Relaxed structures: P-3m1 MgBr2(0001) on R-3m RbLaSe2(0001)

8 cells of MgBr2(0001) on 6 of RbLaSe2(0001), with [11-20] along [1-100]; the film is strained by +0.6% and +0.6% in the plane and +0.1% along its normal. The learned potential PET-MAD placed the film on the substrate, for up to three pairs of terminations. DFT then relaxed up to 6 Å on each side of the interface, with the rest of the substrate held and the rest of the film rigid, and the same atoms of each slab alone.

The interface (48 Br, 18 La, 24 Mg, 18 Rb and 36 Se atoms), relaxed in r2SCAN+rVV10:
144
Lattice="-6.6642 -3.8476 0 6.6642 -11.5427 0 0 0 56" pbc="T T F"
Rb 2.189 -11.564 7.319
Rb -0.032 -7.716 7.319
Rb -2.254 -3.869 7.319
Se 4.432 -12.83 9.318
Se 2.211 -8.982 9.318
Se -0.01 -5.135 9.318
Se 0 -12.825 9.36
Se -2.221 -8.977 9.36
Se -4.442 -5.13 9.36
La 4.462 -10.25 10.92
La 2.24 -6.402 10.92
La 0.019 -2.554 10.92
La 2.197 -14.12 10.96
La -0.025 -10.273 10.96
La -2.246 -6.425 10.96
Se 2.221 -11.543 12.55
Se 0 -7.695 12.55
Se 4.443 -7.695 12.55
Se -2.221 -3.848 12.55
Se 2.221 -3.848 12.55
Se 0 0 12.55
Rb 0 -12.825 14.879
Rb -2.221 -8.978 14.879
Rb 2.221 -8.978 14.879
Rb -4.443 -5.13 14.879
Rb 0 -5.13 14.879
Rb -2.221 -1.283 14.879
Se 0 -10.26 17.208
Se 4.443 -10.26 17.208
Se -2.221 -6.413 17.208
Se 2.221 -6.413 17.208
Se -4.443 -2.565 17.208
Se 0 -2.565 17.208
La 2.221 -11.543 18.822
La 0 -7.695 18.822
La 4.443 -7.695 18.822
La -2.221 -3.848 18.822
La 2.221 -3.848 18.822
La 0 0 18.822
Se 0 -12.825 20.437
Se -2.221 -8.978 20.437
Se 2.221 -8.978 20.437
Se -4.443 -5.13 20.437
Se 0 -5.13 20.437
Se -2.221 -1.283 20.437
Rb 0 -10.26 22.765
Rb 4.443 -10.26 22.765
Rb -2.221 -6.413 22.765
Rb 2.221 -6.413 22.765
Rb -4.443 -2.565 22.765
Rb 0 -2.565 22.765
Se -2.203 -11.53 25.075
Se 2.202 -11.55 25.076
Se -4.419 -7.686 25.079
Se -0.014 -7.707 25.078
Se -2.239 -3.862 25.082
Se -6.643 -3.836 25.076
La -0.024 -12.83 26.715
La 4.464 -12.809 26.656
La -2.232 -8.994 26.721
La 2.245 -8.966 26.665
La -4.466 -5.148 26.713
La 0.027 -5.121 26.663
Se 2.213 -14.091 28.298
Se 0.02 -10.254 28.335
Se 4.441 -10.263 28.279
Se -2.202 -6.425 28.316
Se 2.227 -6.413 28.276
Se -0.007 -2.567 28.282
Rb -2.256 -3.847 30.194
Rb 2.276 -11.53 30.282
Rb 0.077 -7.669 30.286
Br 1.689 -13.443 33.333
Br -1.666 -11.482 33.277
Br 4.994 -11.515 33.313
Br 1.655 -9.565 33.307
Br 1.642 -5.712 33.336
Br -1.683 -7.623 33.368
Br -4.991 -5.707 33.361
Br -1.642 -3.802 33.465
Mg -0.576 -13.402 34.763
Mg 2.791 -11.506 34.828
Mg -0.576 -9.588 34.813
Mg -3.91 -7.635 34.844
Mg 2.793 -7.629 34.785
Mg -0.529 -5.745 34.907
Mg -3.899 -3.815 34.898
Mg -0.531 -1.843 34.874
Br 0.552 -11.499 36.288
Br -2.781 -9.578 36.314
Br 3.886 -9.56 36.285
Br 0.579 -7.683 36.325
Br -6.129 -3.759 36.342
Br -2.777 -1.86 36.35
Br -2.776 -5.739 36.371
Br 0.571 -3.793 36.37
Br 1.67 -13.412 39.569
Br -1.662 -11.488 39.569
Br 5.002 -11.488 39.569
Br 1.67 -9.564 39.569
Br -1.662 -7.641 39.569
Br -4.994 -5.717 39.569
Br 1.67 -5.717 39.569
Br -1.662 -3.793 39.569
Mg -0.55 -13.411 41.059
Mg 2.782 -11.488 41.059
Mg -0.55 -9.564 41.059
Mg -3.882 -7.64 41.059
Mg 2.782 -7.64 41.059
Mg -0.55 -5.716 41.059
Mg -3.882 -3.792 41.059
Mg -0.55 -1.869 41.059
Br 0.56 -11.489 42.55
Br -2.772 -9.565 42.55
Br 3.892 -9.565 42.55
Br 0.56 -7.641 42.55
Br -2.772 -5.717 42.55
Br -6.104 -3.793 42.55
Br 0.56 -3.793 42.55
Br -2.772 -1.87 42.55
Br 1.674 -13.414 45.775
Br -1.658 -11.49 45.775
Br 5.007 -11.49 45.775
Br 1.675 -9.566 45.775
Br -1.658 -7.642 45.775
Br -4.99 -5.719 45.775
Br 1.675 -5.718 45.775
Br -1.658 -3.795 45.775
Mg -0.548 -13.413 47.262
Mg 2.784 -11.489 47.262
Mg -0.548 -9.565 47.262
Mg -3.88 -7.641 47.262
Mg 2.784 -7.641 47.262
Mg -0.548 -5.718 47.262
Mg -3.88 -3.794 47.262
Mg -0.548 -1.87 47.262
Br 0.565 -11.489 48.76
Br -2.767 -9.565 48.76
Br 3.897 -9.565 48.76
Br 0.565 -7.642 48.76
Br -2.767 -5.718 48.76
Br -6.099 -3.794 48.76
Br 0.565 -3.794 48.76
Br -2.767 -1.87 48.76

The strained slab of P-3m1 MgBr2(0001) alone (48 Br and 24 Mg atoms), relaxed in r2SCAN+rVV10:
72
Lattice="-6.6642 -3.8476 0 6.6642 -11.5427 0 0 0 28.8" pbc="T T F"
Br 1.683 -13.423 6.703
Br -1.647 -11.5 6.699
Br 5.017 -11.497 6.702
Br 1.685 -9.575 6.699
Br -1.648 -7.65 6.699
Br -4.979 -5.727 6.701
Br 1.685 -5.728 6.698
Br -1.648 -3.803 6.702
Mg -0.538 -13.419 8.197
Mg 2.793 -11.495 8.197
Mg -0.537 -9.574 8.196
Mg -3.87 -7.649 8.195
Mg 2.794 -7.649 8.195
Mg -0.536 -5.723 8.2
Mg -3.87 -3.801 8.197
Mg -0.538 -1.876 8.197
Br 0.576 -11.499 9.685
Br -2.757 -9.575 9.683
Br 3.907 -9.574 9.686
Br 0.575 -7.652 9.684
Br -2.759 -5.727 9.684
Br -6.09 -3.802 9.684
Br 0.575 -3.803 9.686
Br -2.758 -1.879 9.685
Br 1.681 -13.421 12.91
Br -1.651 -11.497 12.91
Br 5.013 -11.497 12.91
Br 1.681 -9.573 12.91
Br -1.651 -7.65 12.91
Br -4.983 -5.726 12.91
Br 1.681 -5.726 12.91
Br -1.651 -3.802 12.91
Mg -0.539 -13.42 14.401
Mg 2.793 -11.497 14.401
Mg -0.539 -9.573 14.401
Mg -3.872 -7.649 14.401
Mg 2.793 -7.649 14.401
Mg -0.539 -5.725 14.401
Mg -3.872 -3.801 14.401
Mg -0.539 -1.878 14.401
Br 0.571 -11.498 15.892
Br -2.761 -9.574 15.892
Br 3.903 -9.574 15.892
Br 0.571 -7.65 15.892
Br -2.761 -5.726 15.892
Br -6.093 -3.802 15.892
Br 0.571 -3.802 15.892
Br -2.761 -1.879 15.892
Br 1.685 -13.423 19.116
Br -1.647 -11.499 19.116
Br 5.017 -11.499 19.116
Br 1.685 -9.575 19.116
Br -1.647 -7.651 19.116
Br -4.979 -5.728 19.116
Br 1.685 -5.728 19.116
Br -1.647 -3.804 19.116
Mg -0.537 -13.422 20.604
Mg 2.795 -11.498 20.604
Mg -0.538 -9.574 20.604
Mg -3.87 -7.65 20.604
Mg 2.795 -7.65 20.604
Mg -0.538 -5.727 20.604
Mg -3.87 -3.803 20.604
Mg -0.538 -1.879 20.604
Br 0.575 -11.498 22.102
Br -2.757 -9.574 22.102
Br 3.908 -9.574 22.102
Br 0.575 -7.651 22.102
Br -2.757 -5.727 22.102
Br -6.089 -3.803 22.102
Br 0.576 -3.803 22.102
Br -2.757 -1.879 22.102
